Relaxed structures from a DFT study of the ligand transfer Cl* + Zn(C2H5)2 → C2H5* + ZnCl(C2H5), which hands C2H5 to a top Ni atom (originally bonded to 5 Cl) on NiCl2(10-14)

They can include metastable forms and reference structures, such as a clean host or a free molecule. Learned potentials proposed many of the starting structures, and made any amorphous part.

A slab (4 C, 48 Cl, 10 H, 24 Ni and 1 Zn atoms, net moment 48 μB), relaxed in r2SCAN+rVV10 with the first 18 atoms held:
87
Lattice="12.4831 0 0 -4.6805 11.5724 0 0 0 25" pbc="T T F"
Cl 9.55 1.821 6
Cl 6.689 3.749 6
Cl 3.828 5.678 6
Cl 0.968 7.607 6
Cl -1.893 9.536 6
Cl 7.73 11.464 6
Cl 4.924 1.132 6.312
Cl 2.064 3.06 6.312
Cl -0.797 4.989 6.312
Cl 8.825 6.918 6.312
Cl 5.965 8.847 6.312
Cl 3.104 10.775 6.312
Ni 7.295 1.563 6.384
Ni 4.435 3.492 6.384
Ni 1.574 5.42 6.384
Ni -1.287 7.349 6.384
Ni 8.336 9.278 6.384
Ni 5.475 11.207 6.384
Ni 4.866 1.045 8.716
Cl 7.227 1.456 8.703
Ni 1.997 2.971 8.721
Cl 4.362 3.382 8.7
Ni -0.857 4.898 8.73
Cl 1.501 5.311 8.702
Cl 6.412 6.434 8.748
Ni 8.767 6.825 8.718
Cl -1.358 7.238 8.702
Cl 3.553 8.365 8.747
Ni 5.906 8.765 8.714
Cl 8.264 9.17 8.7
Cl 0.694 10.289 8.75
Ni 3.046 10.692 8.717
Cl 5.404 11.106 8.702
Cl 2.514 0.643 8.753
Cl -0.354 2.575 8.775
Cl 9.279 4.496 8.769
Ni 2.475 0.579 11.139
Cl 4.823 0.975 11.106
Cl 1.967 2.905 11.11
Cl -0.899 4.84 11.13
Ni 6.367 6.374 11.132
Cl 8.715 6.771 11.103
Ni 3.507 8.296 11.134
Cl 5.856 8.698 11.103
Ni 0.652 10.222 11.137
Cl 3 10.621 11.107
Cl 0.123 0.163 11.167
Ni -0.395 2.508 11.176
Cl 6.859 4.039 11.151
Ni 9.231 4.429 11.164
Cl 4.004 5.958 11.161
Cl 1.149 7.882 11.165
Cl -1.704 9.806 11.169
Cl 9.752 2.113 11.282
Ni 0.08 0.056 13.479
Ni 6.775 3.953 13.459
Cl 9.12 4.415 13.55
Ni 3.932 5.861 13.478
Cl 6.294 6.302 13.549
Ni 1.085 7.784 13.485
Cl 3.45 8.215 13.547
Ni -1.762 9.703 13.485
Cl 2.442 0.486 13.556
Cl -0.373 2.393 13.578
Cl 0.605 10.137 13.55
Cl 7.31 1.716 13.72
Ni 9.684 2.058 13.758
Cl 5.603 11.301 13.78
Cl 4.535 3.679 13.885
Cl 1.682 5.6 13.874
Cl -1.163 7.52 13.887
Cl 8.469 9.448 13.885
H 10.507 3.087 15.558
H 2.845 10.12 15.649
Zn 8.751 0.691 15.707
C 9.802 2.413 16.045
H 5.728 0.306 16.105
H 8.098 3.777 16.112
C 2.953 10.864 16.443
H 10.445 1.859 16.746
C 8.753 3.237 16.8
C 1.579 11.356 16.904
H 0.941 10.526 17.229
H 3.481 10.366 17.261
H 8.108 2.621 17.432
H 9.222 3.986 17.445
H 6.336 0.476 17.745

A slab (4 C, 48 Cl, 10 H, 24 Ni and 1 Zn atoms, net moment 48 μB), relaxed in r2SCAN+rVV10 with the first 18 atoms held:
87
Lattice="12.4831 0 0 -4.6805 11.5724 0 0 0 25" pbc="T T F"
Cl 9.55 1.821 6
Cl 6.689 3.749 6
Cl 3.828 5.678 6
Cl 0.968 7.607 6
Cl -1.893 9.536 6
Cl 7.73 11.464 6
Cl 4.924 1.132 6.312
Cl 2.064 3.06 6.312
Cl -0.797 4.989 6.312
Cl 8.825 6.918 6.312
Cl 5.965 8.847 6.312
Cl 3.104 10.775 6.312
Ni 7.295 1.563 6.384
Ni 4.435 3.492 6.384
Ni 1.574 5.42 6.384
Ni -1.287 7.349 6.384
Ni 8.336 9.278 6.384
Ni 5.475 11.207 6.384
Cl 2.512 0.644 8.748
Ni 4.867 1.047 8.713
Cl 7.228 1.459 8.703
Ni 1.996 2.971 8.717
Cl 4.363 3.385 8.699
Ni -0.864 4.897 8.733
Cl 1.498 5.31 8.702
Ni 8.763 6.819 8.724
Cl -1.363 7.237 8.703
Ni 5.904 8.76 8.718
Cl 8.261 9.165 8.701
Cl 0.697 10.289 8.74
Ni 3.048 10.692 8.716
Cl 5.406 11.103 8.704
Cl -0.361 2.575 8.774
Cl 9.273 4.492 8.782
Cl 6.41 6.428 8.759
Cl 3.555 8.361 8.75
Ni 2.474 0.58 11.134
Cl 4.826 0.977 11.099
Cl 1.97 2.905 11.098
Cl -0.897 4.847 11.129
Ni 6.366 6.372 11.148
Cl 8.712 6.771 11.11
Ni 3.507 8.299 11.138
Cl 5.856 8.699 11.11
Ni 0.646 10.219 11.12
Cl 2.998 10.624 11.104
Cl 0.117 0.163 11.178
Ni -0.397 2.511 11.169
Cl 6.863 4.03 11.201
Ni 9.234 4.436 11.188
Cl 4.006 5.959 11.177
Cl 1.152 7.878 11.162
Cl -1.714 9.81 11.152
Cl 9.745 2.127 11.337
Ni 0.09 0.079 13.493
Cl -0.319 2.433 13.546
Ni 6.794 3.976 13.516
Ni 3.935 5.873 13.495
Ni 1.084 7.792 13.482
Ni -1.767 9.708 13.469
Cl 0.588 10.146 13.514
Cl 2.453 0.494 13.55
Cl 9.126 4.464 13.583
Cl 6.291 6.321 13.566
Cl 3.448 8.232 13.554
Ni 9.77 2.12 13.84
Cl 7.38 1.757 13.93
Cl 4.548 3.691 13.907
Cl 1.688 5.611 13.899
Cl -1.166 7.526 13.878
Cl 8.47 9.462 13.884
Cl 5.627 11.36 13.896
H 10.562 3.401 15.51
H 2.364 9.953 15.722
Zn 8.887 0.954 15.917
C 10.168 2.553 16.068
H -0.452 1.423 16.188
H 1.352 11.222 16.387
C 2.154 10.522 16.629
H 9.44 3.023 16.748
C 11.307 1.896 16.856
C 3.405 11.24 17.129
H -0.629 2.634 17.449
H 1.766 9.818 17.373
H 4.185 10.513 17.376
H 10.956 1.122 17.544
H 7.87 0.206 18.059

A slab (48 Cl and 24 Ni atoms, net moment 48 μB), relaxed in r2SCAN+rVV10 with the first 18 atoms held:
72
Lattice="12.4831 0 0 -4.6805 11.5724 0 0 0 25" pbc="T T F"
Cl 9.55 1.821 6
Cl 6.689 3.749 6
Cl 3.828 5.678 6
Cl 0.968 7.607 6
Cl -1.893 9.536 6
Cl 7.73 11.464 6
Cl 4.924 1.132 6.312
Cl 2.064 3.06 6.312
Cl -0.797 4.989 6.312
Cl 8.825 6.918 6.312
Cl 5.965 8.847 6.312
Cl 3.104 10.775 6.312
Ni 7.295 1.563 6.384
Ni 4.435 3.492 6.384
Ni 1.574 5.42 6.384
Ni -1.287 7.349 6.384
Ni 8.336 9.278 6.384
Ni 5.475 11.207 6.384
Ni 4.866 1.047 8.719
Cl 7.224 1.458 8.703
Ni 2.007 2.975 8.718
Cl 4.365 3.386 8.703
Ni -0.855 4.904 8.718
Cl 1.503 5.316 8.703
Ni 8.768 6.832 8.719
Cl -1.358 7.244 8.703
Ni 5.907 8.761 8.718
Cl 8.266 9.173 8.703
Ni 3.047 10.689 8.719
Cl 5.404 11.102 8.703
Cl 2.517 0.645 8.756
Cl -0.345 2.575 8.757
Cl 9.278 4.504 8.756
Cl 6.418 6.431 8.755
Cl 3.556 8.36 8.756
Cl 0.696 10.29 8.755
Ni 2.471 0.579 11.145
Cl 4.822 0.978 11.111
Ni -0.39 2.506 11.146
Cl 1.961 2.908 11.111
Ni 9.232 4.436 11.145
Cl -0.901 4.836 11.111
Ni 6.371 6.365 11.145
Cl 8.721 6.765 11.112
Ni 3.511 8.292 11.146
Cl 5.862 8.693 11.11
Ni 0.651 10.221 11.145
Cl 3 10.622 11.111
Cl 0.114 0.165 11.163
Cl 9.734 2.096 11.163
Cl 6.875 4.024 11.164
Cl 4.013 5.952 11.163
Cl 1.153 7.881 11.164
Cl -1.708 9.811 11.164
Ni 0.039 0.06 13.48
Ni 9.663 1.986 13.477
Ni 6.804 3.918 13.482
Ni 3.941 5.846 13.48
Ni 1.081 7.774 13.48
Ni -1.778 9.705 13.483
Cl 2.412 0.491 13.552
Cl -0.449 2.419 13.552
Cl 9.172 4.348 13.552
Cl 6.313 6.278 13.552
Cl 3.452 8.206 13.552
Cl 0.592 10.134 13.553
Cl 7.407 1.73 13.861
Cl 4.549 3.66 13.866
Cl 1.687 5.586 13.861
Cl -1.173 7.517 13.866
Cl 8.45 9.446 13.861
Cl 5.587 11.372 13.864

A slab (2 C, 47 Cl, 5 H and 24 Ni atoms, net moment 46 μB), relaxed in r2SCAN+rVV10 with the first 18 atoms held:
78
Lattice="12.4831 0 0 -4.6805 11.5724 0 0 0 25" pbc="T T F"
Cl 9.55 1.821 6
Cl 6.689 3.749 6
Cl 3.828 5.678 6
Cl 0.968 7.607 6
Cl -1.893 9.536 6
Cl 7.73 11.464 6
Cl 4.924 1.132 6.312
Cl 2.064 3.06 6.312
Cl -0.797 4.989 6.312
Cl 8.825 6.918 6.312
Cl 5.965 8.847 6.312
Cl 3.104 10.775 6.312
Ni 7.295 1.563 6.384
Ni 4.435 3.492 6.384
Ni 1.574 5.42 6.384
Ni -1.287 7.349 6.384
Ni 8.336 9.278 6.384
Ni 5.475 11.207 6.384
Cl 2.524 0.647 8.75
Ni 4.87 1.047 8.715
Cl 7.226 1.456 8.701
Ni 2.005 2.975 8.72
Cl 4.365 3.387 8.698
Cl 9.278 4.49 8.75
Ni -0.858 4.897 8.731
Cl 1.498 5.315 8.704
Ni 8.762 6.818 8.723
Cl -1.365 7.235 8.705
Ni 5.904 8.761 8.714
Cl 8.265 9.161 8.704
Cl 0.695 10.287 8.749
Ni 3.045 10.69 8.715
Cl 5.4 11.102 8.7
Cl -0.346 2.579 8.773
Cl 6.413 6.43 8.752
Cl 3.55 8.36 8.755
Cl 0.138 0.173 11.144
Ni 2.48 0.584 11.139
Cl 4.832 0.975 11.11
Cl 1.983 2.912 11.104
Cl 6.848 4.008 11.129
Ni 9.209 4.384 11.129
Cl -0.927 4.831 11.139
Ni 6.362 6.371 11.143
Cl 8.714 6.724 11.126
Ni 3.508 8.299 11.143
Cl 5.854 8.709 11.095
Ni 0.646 10.217 11.135
Cl 2.99 10.626 11.108
Cl 9.754 2.082 11.23
Ni -0.38 2.511 11.177
Cl 4.008 5.96 11.183
Cl 1.148 7.88 11.17
Cl -1.707 9.807 11.163
Ni 6.742 4.099 13.409
Ni 0.042 0.087 13.451
Ni 3.949 5.881 13.502
Ni 1.074 7.777 13.485
Ni -1.792 9.709 13.479
Cl 2.444 0.479 13.551
Ni 9.73 2.008 13.624
Cl -0.308 2.423 13.576
Cl 9.013 4.141 13.576
Cl 6.282 6.418 13.563
Cl 3.431 8.241 13.557
Cl 0.59 10.14 13.558
Cl 5.545 11.406 13.671
Cl 4.601 3.675 13.899
Cl 1.702 5.6 13.898
Cl -1.185 7.522 13.873
Cl 8.43 9.471 13.864
H 7.805 0.605 15.379
H 7.331 2.31 15.404
C 9.477 1.975 15.54
C 8.048 1.583 15.798
H 10.195 1.253 15.924
H 9.732 2.983 15.869
H 7.871 1.525 16.881

A slab (4 C, 48 Cl, 10 H, 24 Ni and 1 Zn atoms, net moment 48 μB), relaxed in r2SCAN+rVV10 with the first 18 atoms held:
87
Lattice="12.4831 0 0 -4.6805 11.5724 0 0 0 25" pbc="T T F"
Cl 9.55 1.821 6
Cl 6.689 3.749 6
Cl 3.828 5.678 6
Cl 0.968 7.607 6
Cl -1.893 9.536 6
Cl 7.73 11.464 6
Cl 4.924 1.132 6.312
Cl 2.064 3.06 6.312
Cl -0.797 4.989 6.312
Cl 8.825 6.918 6.312
Cl 5.965 8.847 6.312
Cl 3.104 10.775 6.312
Ni 7.295 1.563 6.384
Ni 4.435 3.492 6.384
Ni 1.574 5.42 6.384
Ni -1.287 7.349 6.384
Ni 8.336 9.278 6.384
Ni 5.475 11.207 6.384
Ni 4.866 1.041 8.716
Cl 7.226 1.456 8.702
Ni 2.002 2.971 8.72
Cl 4.361 3.383 8.7
Ni -0.857 4.899 8.721
Cl 1.5 5.312 8.701
Ni 8.764 6.83 8.716
Cl -1.36 7.241 8.7
Ni 5.906 8.763 8.721
Cl 8.262 9.175 8.701
Ni 3.049 10.689 8.722
Cl 5.405 11.103 8.703
Cl 2.512 0.641 8.754
Cl -0.348 2.568 8.773
Cl 9.278 4.496 8.757
Cl 6.412 6.433 8.753
Cl 3.557 8.359 8.76
Cl 0.701 10.283 8.755
Ni 2.477 0.577 11.139
Cl 4.832 0.975 11.099
Cl 1.97 2.912 11.108
Ni 9.231 4.44 11.142
Cl -0.896 4.845 11.109
Ni 6.368 6.37 11.143
Cl 8.716 6.774 11.099
Cl 5.862 8.697 11.114
Ni 0.658 10.22 11.144
Cl 3.007 10.621 11.114
Cl 0.114 0.183 11.238
Cl 9.751 2.102 11.243
Ni -0.383 2.518 11.167
Cl 6.864 4.033 11.161
Cl 4.006 5.956 11.18
Cl 1.156 7.875 11.181
Ni 3.513 8.296 11.151
Cl -1.699 9.805 11.162
Cl 2.481 0.506 13.517
Ni 6.801 3.938 13.479
Cl 9.16 4.423 13.52
Ni 3.944 5.855 13.5
Ni 1.086 7.781 13.5
Ni -1.759 9.71 13.479
Ni 0.11 0.124 13.594
Ni 9.693 2.08 13.6
Cl -0.392 2.5 13.59
Cl 6.306 6.293 13.557
Cl 3.455 8.21 13.566
Cl 0.609 10.136 13.557
Cl 7.414 1.768 13.875
Cl 4.546 3.672 13.888
Cl 1.69 5.592 13.932
Cl -1.163 7.52 13.896
Cl 8.48 9.471 13.874
Cl 5.649 11.457 13.978
H 0.367 0.364 15.718
H 9.849 2.355 15.68
H 2.241 2.213 15.763
H -1.688 4.815 15.799
H 8.723 3.535 16.347
H -2.774 11.385 16.37
C 1.1 0.533 16.534
C 9.703 3.078 16.511
C 1.578 1.983 16.601
Zn 0.067 3.184 16.567
C -1.638 4.088 16.614
H 0.564 0.23 17.437
H 9.629 2.441 17.396
H 2.169 2.13 17.511
H -1.743 4.658 17.542

A slab (4 C, 48 Cl, 10 H, 24 Ni and 1 Zn atoms, net moment 48 μB), relaxed in r2SCAN+rVV10 with the first 18 atoms held:
87
Lattice="12.4831 0 0 -4.6805 11.5724 0 0 0 25" pbc="T T F"
Cl 9.55 1.821 6
Cl 6.689 3.749 6
Cl 3.828 5.678 6
Cl 0.968 7.607 6
Cl -1.893 9.536 6
Cl 7.73 11.464 6
Cl 4.924 1.132 6.312
Cl 2.064 3.06 6.312
Cl -0.797 4.989 6.312
Cl 8.825 6.918 6.312
Cl 5.965 8.847 6.312
Cl 3.104 10.775 6.312
Ni 7.295 1.563 6.384
Ni 4.435 3.492 6.384
Ni 1.574 5.42 6.384
Ni -1.287 7.349 6.384
Ni 8.336 9.278 6.384
Ni 5.475 11.207 6.384
Ni 4.868 1.046 8.718
Cl 7.228 1.458 8.703
Ni 1.997 2.969 8.722
Cl 4.361 3.382 8.7
Ni -0.858 4.897 8.732
Cl 1.499 5.31 8.702
Cl 6.416 6.43 8.747
Ni 8.767 6.823 8.717
Cl -1.36 7.238 8.701
Cl 3.555 8.363 8.744
Ni 5.908 8.763 8.713
Cl 8.266 9.17 8.699
Ni 3.049 10.693 8.716
Cl 5.406 11.105 8.703
Cl 2.514 0.64 8.759
Cl -0.356 2.57 8.784
Cl 9.281 4.49 8.776
Cl 0.696 10.29 8.751
Ni 2.479 0.58 11.146
Cl 4.829 0.978 11.108
Cl 1.973 2.905 11.107
Cl -0.891 4.848 11.128
Ni 6.37 6.37 11.133
Cl 8.715 6.777 11.098
Ni 3.511 8.295 11.123
Cl 5.862 8.698 11.1
Ni 0.656 10.223 11.137
Cl 3.003 10.626 11.105
Cl 0.12 0.163 11.2
Ni -0.39 2.514 11.187
Cl 6.869 4.031 11.179
Ni 9.239 4.438 11.173
Cl 4.011 5.953 11.152
Cl 1.149 7.883 11.163
Cl -1.703 9.81 11.177
Cl 9.756 2.124 11.339
Ni 0.099 0.082 13.515
Ni 6.797 3.972 13.497
Cl 9.133 4.483 13.549
Ni 3.938 5.862 13.47
Ni 1.094 7.788 13.483
Cl 3.462 8.213 13.516
Ni -1.752 9.712 13.495
Cl 0.615 10.146 13.55
Cl 2.462 0.496 13.564
Cl -0.321 2.426 13.578
Cl 6.297 6.317 13.55
Ni 9.746 2.148 13.838
Cl 7.384 1.768 13.903
Cl 4.55 3.686 13.881
Cl 1.691 5.604 13.882
Cl -1.153 7.531 13.901
Cl 8.479 9.466 13.91
Cl 5.625 11.367 13.932
H 10.641 3.375 15.495
H 2.59 9.836 15.716
Zn 9.024 0.892 15.92
C 10.017 2.684 16.06
H 8.261 3.973 16.205
H 4.155 9.331 16.327
C 3.221 9.823 16.606
H 10.739 2.192 16.73
C 8.984 3.484 16.862
C 3.458 11.236 17.133
H 7.186 0.127 17.413
H 2.724 9.192 17.351
H 9.464 4.27 17.451
H 8.414 2.861 17.557
H 4.058 11.207 18.049

A slab (4 C, 48 Cl, 10 H, 24 Ni and 1 Zn atoms, net moment 48 μB), relaxed in r2SCAN+rVV10 with the first 18 atoms held:
87
Lattice="12.4831 0 0 -4.6805 11.5724 0 0 0 25" pbc="T T F"
Cl 9.55 1.821 6
Cl 6.689 3.749 6
Cl 3.828 5.678 6
Cl 0.968 7.607 6
Cl -1.893 9.536 6
Cl 7.73 11.464 6
Cl 4.924 1.132 6.312
Cl 2.064 3.06 6.312
Cl -0.797 4.989 6.312
Cl 8.825 6.918 6.312
Cl 5.965 8.847 6.312
Cl 3.104 10.775 6.312
Ni 7.295 1.563 6.384
Ni 4.435 3.492 6.384
Ni 1.574 5.42 6.384
Ni -1.287 7.349 6.384
Ni 8.336 9.278 6.384
Ni 5.475 11.207 6.384
Cl 2.52 0.642 8.748
Ni 4.868 1.045 8.715
Cl 7.225 1.458 8.703
Ni 2 2.971 8.72
Cl 4.361 3.385 8.7
Ni -0.857 4.899 8.73
Cl 1.5 5.312 8.702
Ni 8.766 6.824 8.719
Cl -1.36 7.24 8.702
Cl 3.556 8.358 8.75
Ni 5.906 8.761 8.715
Cl 8.263 9.169 8.7
Cl 0.698 10.286 8.749
Ni 3.048 10.69 8.716
Cl 5.403 11.103 8.703
Cl -0.351 2.573 8.771
Cl 9.281 4.495 8.771
Cl 6.414 6.43 8.751
Ni 2.48 0.577 11.135
Cl 4.825 0.974 11.104
Cl 1.967 2.902 11.107
Cl -0.893 4.841 11.127
Ni 6.368 6.369 11.138
Cl 8.716 6.768 11.106
Ni 3.508 8.294 11.136
Cl 5.859 8.693 11.104
Ni 0.653 10.219 11.135
Cl 3.001 10.619 11.105
Cl 0.131 0.161 11.154
Ni -0.396 2.507 11.171
Cl 6.859 4.035 11.162
Ni 9.234 4.431 11.166
Cl 4.006 5.956 11.169
Cl 1.15 7.878 11.166
Cl -1.703 9.803 11.164
Cl 9.749 2.118 11.28
Ni 0.089 0.052 13.463
Ni 6.78 3.948 13.472
Ni 3.935 5.864 13.488
Ni 1.085 7.781 13.485
Cl 3.449 8.22 13.545
Ni -1.761 9.7 13.48
Cl 0.601 10.137 13.547
Cl 2.446 0.484 13.551
Cl -0.373 2.389 13.571
Cl 9.121 4.416 13.555
Cl 6.296 6.304 13.556
Cl 5.613 11.293 13.727
Cl 7.326 1.71 13.755
Ni 9.687 2.052 13.751
Cl 4.539 3.68 13.891
Cl 1.687 5.599 13.889
Cl -1.163 7.517 13.885
Cl 8.47 9.443 13.882
H 10.495 3.101 15.548
Zn 8.865 0.631 15.715
H 2.645 10.271 15.661
C 9.816 2.406 16.043
H 4.962 9.254 16.039
H 8.055 3.693 16.108
C 3.317 10.634 16.444
H 10.485 1.884 16.746
C 8.743 3.198 16.797
C 4.298 9.536 16.859
H 3.777 8.627 17.18
H 2.68 10.922 17.285
H 8.135 2.564 17.448
H 9.187 3.979 17.422
H 4.931 9.851 17.692

A slab (2 C, 47 Cl, 5 H and 24 Ni atoms, net moment 46 μB), relaxed in r2SCAN+rVV10 with the first 18 atoms held:
78
Lattice="12.4831 0 0 -4.6805 11.5724 0 0 0 25" pbc="T T F"
Cl 9.55 1.821 6
Cl 6.689 3.749 6
Cl 3.828 5.678 6
Cl 0.968 7.607 6
Cl -1.893 9.536 6
Cl 7.73 11.464 6
Cl 4.924 1.132 6.312
Cl 2.064 3.06 6.312
Cl -0.797 4.989 6.312
Cl 8.825 6.918 6.312
Cl 5.965 8.847 6.312
Cl 3.104 10.775 6.312
Ni 7.295 1.563 6.384
Ni 4.435 3.492 6.384
Ni 1.574 5.42 6.384
Ni -1.287 7.349 6.384
Ni 8.336 9.278 6.384
Ni 5.475 11.207 6.384
Ni 4.866 1.045 8.717
Cl 7.225 1.455 8.704
Ni 1.992 2.969 8.713
Cl 4.356 3.382 8.701
Cl 9.272 4.485 8.656
Ni -0.877 4.892 8.719
Cl 1.488 5.306 8.706
Cl 6.41 6.429 8.745
Ni 8.767 6.807 8.716
Cl -1.364 7.235 8.705
Ni 5.909 8.758 8.719
Cl 8.265 9.158 8.707
Ni 3.049 10.69 8.721
Cl 5.405 11.1 8.705
Cl 2.513 0.639 8.753
Cl -0.363 2.562 8.755
Cl 3.556 8.36 8.759
Cl 0.698 10.289 8.758
Ni 9.183 4.359 11.031
Ni 2.467 0.578 11.139
Cl 4.82 0.978 11.113
Ni -0.411 2.504 11.135
Cl 1.951 2.903 11.098
Cl 6.883 4.014 11.125
Cl -0.963 4.817 11.123
Ni 6.373 6.354 11.126
Cl 8.721 6.694 11.119
Ni 3.515 8.291 11.147
Cl 5.864 8.683 11.114
Ni 0.654 10.223 11.143
Cl 3.004 10.62 11.118
Cl 0.11 0.159 11.179
Cl 4.009 5.947 11.173
Cl 1.154 7.883 11.172
Cl -1.704 9.809 11.169
Cl 9.724 2.103 11.303
Ni 6.663 3.929 13.369
Ni 0.064 0.065 13.495
Cl -0.401 2.471 13.52
Ni 3.921 5.838 13.489
Cl 6.335 6.232 13.542
Ni 1.083 7.786 13.486
Ni -1.772 9.709 13.483
Cl 2.421 0.496 13.556
Cl 3.461 8.198 13.562
Cl 0.599 10.142 13.562
Ni 9.805 2.082 13.701
Cl 7.586 1.982 13.912
Cl 4.452 3.659 13.922
Cl 1.659 5.602 13.877
Cl -1.173 7.52 13.885
Cl 8.467 9.441 13.874
Cl 5.668 11.4 14.014
H 10.578 4.573 14.951
H 8.836 4.444 15.278
C 9.93 2.598 15.589
C 9.825 4.093 15.581
H 10.899 2.212 15.895
H 9.117 2.078 16.087
H 9.995 4.464 16.602

A slab (2 C, 47 Cl, 5 H and 24 Ni atoms, net moment 48 μB), relaxed in r2SCAN+rVV10 with the first 18 atoms held:
78
Lattice="12.4831 0 0 -4.6805 11.5724 0 0 0 27.5" pbc="T T F"
Cl 9.55 1.821 6
Cl 6.689 3.749 6
Cl 3.828 5.678 6
Cl 0.968 7.607 6
Cl -1.893 9.536 6
Cl 7.73 11.464 6
Cl 4.924 1.132 6.312
Cl 2.064 3.06 6.312
Cl -0.797 4.989 6.312
Cl 8.825 6.918 6.312
Cl 5.965 8.847 6.312
Cl 3.104 10.775 6.312
Ni 7.295 1.563 6.384
Ni 4.435 3.492 6.384
Ni 1.574 5.42 6.384
Ni -1.287 7.349 6.384
Ni 8.336 9.278 6.384
Ni 5.475 11.207 6.384
Ni 4.874 1.048 8.717
Cl 7.233 1.456 8.703
Ni 2.005 2.975 8.715
Cl 4.369 3.385 8.696
Ni -0.862 4.902 8.727
Cl 1.499 5.315 8.697
Ni 8.763 6.825 8.726
Cl -1.366 7.244 8.7
Cl 3.552 8.36 8.739
Ni 5.904 8.759 8.717
Cl 8.259 9.172 8.703
Ni 3.049 10.69 8.718
Cl 5.406 11.101 8.705
Cl 2.522 0.645 8.759
Cl -0.348 2.575 8.777
Cl 9.275 4.495 8.783
Cl 6.413 6.431 8.754
Cl 0.698 10.291 8.754
Ni 2.504 0.602 11.145
Cl 4.848 0.98 11.106
Cl 1.995 2.924 11.089
Cl -0.9 4.863 11.114
Cl 4.001 5.932 11.129
Ni 6.36 6.356 11.146
Cl 8.705 6.775 11.113
Cl 1.125 7.874 11.134
Ni 3.487 8.265 11.117
Cl 5.838 8.689 11.115
Ni 0.651 10.219 11.141
Cl 3.004 10.605 11.116
Cl 0.146 0.189 11.215
Ni -0.372 2.543 11.174
Cl 6.874 4.025 11.186
Ni 9.236 4.436 11.19
Cl -1.71 9.826 11.18
Cl 9.765 2.102 11.296
H 6.113 11.493 13.334
Ni 3.888 5.801 13.445
Ni 1.031 7.735 13.449
Ni 0.166 0.193 13.533
Cl -0.278 2.527 13.536
Ni 6.786 3.947 13.509
Cl 3.393 8.127 13.519
Ni -1.769 9.734 13.498
Cl 2.512 0.532 13.566
Cl 9.147 4.446 13.585
Cl 6.258 6.292 13.552
Cl 0.606 10.112 13.552
Ni 9.687 2.083 13.685
Cl 1.622 5.545 13.815
Cl 4.516 3.648 13.857
Cl -1.222 7.534 13.861
Cl 8.444 9.562 13.946
Cl 7.37 1.802 13.965
H 3.909 10.673 14.219
C 10.365 0.314 14.299
C 4.762 10.836 14.876
H 11.156 0.555 15.036
H 5.254 9.872 15.037
H 4.368 11.176 15.837

A slab (2 C, 47 Cl, 5 H and 24 Ni atoms, net moment 48 μB), relaxed in r2SCAN+rVV10 with the first 18 atoms held:
78
Lattice="12.4831 0 0 -4.6805 11.5724 0 0 0 27.5" pbc="T T F"
Cl 9.55 1.821 6
Cl 6.689 3.749 6
Cl 3.828 5.678 6
Cl 0.968 7.607 6
Cl -1.893 9.536 6
Cl 7.73 11.464 6
Cl 4.924 1.132 6.312
Cl 2.064 3.06 6.312
Cl -0.797 4.989 6.312
Cl 8.825 6.918 6.312
Cl 5.965 8.847 6.312
Cl 3.104 10.775 6.312
Ni 7.295 1.563 6.384
Ni 4.435 3.492 6.384
Ni 1.574 5.42 6.384
Ni -1.287 7.349 6.384
Ni 8.336 9.278 6.384
Ni 5.475 11.207 6.384
Ni 4.871 1.05 8.717
Cl 7.228 1.458 8.701
Ni 2.003 2.975 8.718
Cl 4.362 3.388 8.7
Ni -0.862 4.899 8.726
Cl 1.498 5.315 8.702
Ni 8.764 6.821 8.724
Cl -1.361 7.239 8.703
Ni 5.905 8.757 8.717
Cl 8.262 9.166 8.702
Ni 3.049 10.692 8.718
Cl 5.405 11.097 8.701
Cl 2.523 0.646 8.75
Cl -0.345 2.574 8.751
Cl 9.275 4.496 8.763
Cl 6.41 6.431 8.757
Cl 3.554 8.361 8.753
Cl 0.702 10.291 8.755
Cl 0.137 0.161 11.137
Ni 2.486 0.587 11.138
Cl 4.828 0.981 11.111
Ni -0.4 2.505 11.144
Cl 1.964 2.906 11.104
Cl -0.907 4.827 11.118
Ni 6.367 6.354 11.149
Cl 8.712 6.753 11.112
Ni 3.503 8.29 11.139
Cl 5.853 8.693 11.113
Ni 0.652 10.226 11.142
Cl 3.004 10.621 11.115
Cl 9.738 2.075 11.177
Cl 6.856 4.019 11.168
Ni 9.223 4.408 11.168
Cl 4 5.957 11.164
Cl 1.148 7.885 11.163
Cl -1.703 9.816 11.15
H 6.089 11.141 13.13
Ni 0.052 0.083 13.453
Ni 9.634 1.896 13.532
Cl -0.398 2.388 13.532
Ni 6.784 3.906 13.489
Ni 3.926 5.848 13.482
Ni 1.058 7.776 13.476
Ni -1.791 9.702 13.461
Cl 2.414 0.481 13.563
Cl 9.14 4.34 13.556
Cl 6.289 6.281 13.556
Cl 3.44 8.213 13.558
Cl 0.58 10.132 13.554
Cl 8.413 9.452 13.784
Cl 7.317 1.729 13.895
Cl 4.512 3.671 13.865
Cl 1.668 5.598 13.868
Cl -1.201 7.521 13.856
H 4.583 10.945 13.856
C 10.143 0.019 13.957
C 6.078 11.381 15.342
H 11.737 0.313 15.487
H 6.229 10.329 15.597
H 10.123 0.255 16.112
